Relaxed point defects in Ba2AgAsTe2Li2 (P-3m1)

Each is one defect in a periodic cell, named by the atoms that it adds and removes. Nearby atoms may have rearranged, and its site needn't be the most stable one. Unless it was free, the lattice is the bulk crystal's, which may come from another functional.

One Te vacancy (Ag14As14Ba28Li28Te27), relaxed in r2SCAN+rVV10:
111
Lattice="-9.3399 -8.0886 0 2.335 -12.1328 0 -4.6699 0 24.8493" pbc="T T T"
Ba -7.006 -20.198 0.018
Ba -4.69 -16.19 0.018
Ba -7.008 -12.126 0.001
Ba -2.34 -12.139 0.001
Ba -4.662 -8.089 0.001
Ba 0.021 -8.099 0.018
Ba -2.335 -4.044 0.006
As -7.005 -14.816 2.201
As -2.342 -14.835 2.23
Ag -4.673 -13.483 2.21
Ag -0.004 -13.483 2.211
As -4.67 -10.785 2.213
As -0.011 -10.791 2.202
Ag -7.005 -9.433 2.21
Ag -2.332 -9.438 2.21
As -6.994 -6.746 2.201
As -2.326 -6.743 2.23
Ag -4.667 -5.394 2.212
Ag 0 -5.388 2.212
As -0.002 -2.687 2.23
Ag -7.005 -17.525 2.328
Ba -4.696 -16.193 4.413
Ba -7.009 -12.123 4.399
Ba -2.341 -12.141 4.399
Ba -9.341 -8.058 4.413
Ba -4.66 -8.089 4.399
Ba 0.027 -8.103 4.413
Ba -2.335 -4.044 4.406
Te -9.336 -13.492 6.575
Te -4.681 -13.491 6.574
Te -7.009 -9.422 6.574
Te -2.32 -9.44 6.574
Te -4.682 -5.39 6.575
Te -2.327 -1.338 6.575
Li -2.338 -14.824 7.475
Li -7.007 -14.693 7.522
Li -0.116 -10.854 7.522
Li -9.335 -10.784 7.475
Li -4.67 -10.784 7.473
Li -6.887 -6.806 7.522
Li -2.337 -6.745 7.475
Li -7.005 -17.525 9.34
Li -9.354 -13.482 9.377
Li -4.658 -13.48 9.376
Li -7.01 -9.447 9.376
Li -2.341 -9.426 9.376
Li -4.664 -5.379 9.377
Li -2.326 -1.36 9.377
Te -7.005 -14.846 10.259
Te -9.338 -10.79 10.277
Te -4.67 -10.785 10.272
Te 0.015 -10.776 10.26
Te -7.02 -6.731 10.259
Te -2.34 -6.739 10.277
Te -4.666 -2.692 10.277
Ba -9.339 -16.177 12.438
Ba -7.003 -12.138 12.433
Ba -2.331 -12.129 12.433
Ba -9.34 -8.088 12.438
Ba -4.676 -8.087 12.433
Ba -7.006 -4.044 12.438
Ba -2.335 -4.044 12.441
Te -7.005 -17.525 14.586
Te -9.338 -13.481 14.587
Te -4.667 -13.48 14.583
Te -11.675 -9.434 14.587
Te -7.006 -9.44 14.584
Te -2.338 -9.434 14.583
Te -4.672 -5.394 14.586
Li -9.342 -18.871 15.497
Li -7.003 -14.828 15.497
Li -9.34 -10.785 15.497
Li -4.67 -10.785 15.495
Li -7.005 -6.743 15.497
Li -2.335 -6.74 15.496
Li -4.67 -2.696 15.496
Li -9.339 -13.481 17.395
Li -4.669 -13.481 17.393
Li -11.675 -9.436 17.395
Li -7.005 -9.437 17.393
Li -2.336 -9.436 17.393
Li -9.34 -5.392 17.394
Li -4.67 -5.392 17.394
Te -9.34 -18.873 18.288
Te -7.004 -14.829 18.288
Te -9.34 -10.785 18.29
Te -4.67 -10.785 18.287
Te -7.005 -6.741 18.288
Te -2.335 -6.74 18.288
Te -4.67 -2.696 18.288
Ba -9.34 -16.177 20.446
Ba -11.676 -12.133 20.446
Ba -7.004 -12.134 20.446
Ba -2.335 -12.132 20.446
Ba -9.34 -8.087 20.446
Ba -4.669 -8.089 20.446
Ba -7.005 -4.044 20.447
As -11.675 -17.525 22.641
Ag -9.34 -10.785 22.647
Ag -11.676 -14.828 22.652
Ag -7.01 -14.833 22.652
As -9.341 -13.482 22.653
As -4.672 -13.482 22.656
Ag -4.67 -10.786 22.652
As -11.676 -9.435 22.653
As -7.003 -9.437 22.653
Ag -11.674 -6.74 22.652
Ag -6.998 -6.743 22.652
As -9.338 -5.393 22.656
As -4.67 -5.39 22.656
Ag -4.671 -2.689 22.652
